Relaxed crystal structures

Pd3F8 (C2/m), relaxed in r2SCAN:
{"group": "C2/m", "cell": {"a": 9.812, "b": 6.496, "c": 4.907, "beta": 85.64}, "sites": [["Pd", "2a", 0, 0, 0], ["Pd", "4f", 0.25, 0.25, 0.5], ["F", "4i", 0.1547, 0, 0.2746], ["F", "4i", 0.3258, 0, 0.6745], ["F", "8j", 0.9049, 0.2441, 0.2282]]}

PdF3 (P42nm), relaxed in r2SCAN:
{"group": "P4_2nm", "cell": {"a": 4.851, "c": 9.231}, "sites": [["Pd", "2a", 0, 0, 0], ["Pd", "2a", 0, 0, 0.3448], ["F", "4c", 0.1886, 0.1886, 0.1889], ["F", "4c", 0.191, 0.191, 0.4994], ["F", "4c", 0.2176, 0.2176, 0.8382]]}

Pd2F5 (C2221), relaxed in r2SCAN:
{"group": "C222_1", "cell": {"a": 15.532, "b": 4.922, "c": 4.801}, "sites": [["Pd", "4a", 0.0926, 0, 0], ["Pd", "4a", 0.3113, 0, 0], ["F", "4b", 0, 0.1655, 0.25], ["F", "8c", 0.1999, 0.1572, 0.225], ["F", "8c", 0.0933, 0.6812, 0.2387]]}

Pd3F10 (C2/m), relaxed in r2SCAN:
{"group": "C2/m", "cell": {"a": 7.672, "b": 7.504, "c": 7.104, "beta": 116.3}, "sites": [["Pd", "4e", 0.25, 0.25, 0], ["Pd", "2d", 0, 0.5, 0.5], ["F", "4i", 0.1523, 0, 0.9201], ["F", "4g", 0, 0.3182, 0], ["F", "8j", 0.3434, 0.1863, 0.3072], ["F", "4i", 0.6773, 0, 0.3814]]}

PdF3 (R-3), relaxed in HSE06:
{"group": "R-3", "cell": {"a": 5.161, "c": 14.064}, "sites": [["Pd", "3a", 0, 0, 0], ["Pd", "3b", 0, 0, 0.5], ["F", "18f", 0.3226, 0.3599, 0.0882]]}

Pd2F5 (C2), relaxed in r2SCAN:
{"group": "C2", "cell": {"a": 13.694, "b": 4.95, "c": 5.643, "beta": 102.53}, "sites": [["Pd", "4c", 0.144, 0.25, 0.0345], ["Pd", "4c", 0.1414, 0.7441, 0.5335], ["F", "2a", 0, 0.1028, 0], ["F", "2b", 0, 0.8973, 0.5], ["F", "4c", 0.1004, 0.3979, 0.7071], ["F", "4c", 0.1017, 0.5753, 0.1821], ["F", "4c", 0.1996, 0.0953, 0.3688], ["F", "4c", 0.1975, 0.9284, 0.8875]]}

PdF3 (P-31c), relaxed in r2SCAN:
{"group": "P-31c", "cell": {"a": 4.984, "c": 9.479}, "sites": [["Pd", "2b", 0, 0, 0], ["Pd", "2c", "1/3", "2/3", 0.25], ["F", "12i", 0.3376, 0.3536, 0.1302]]}
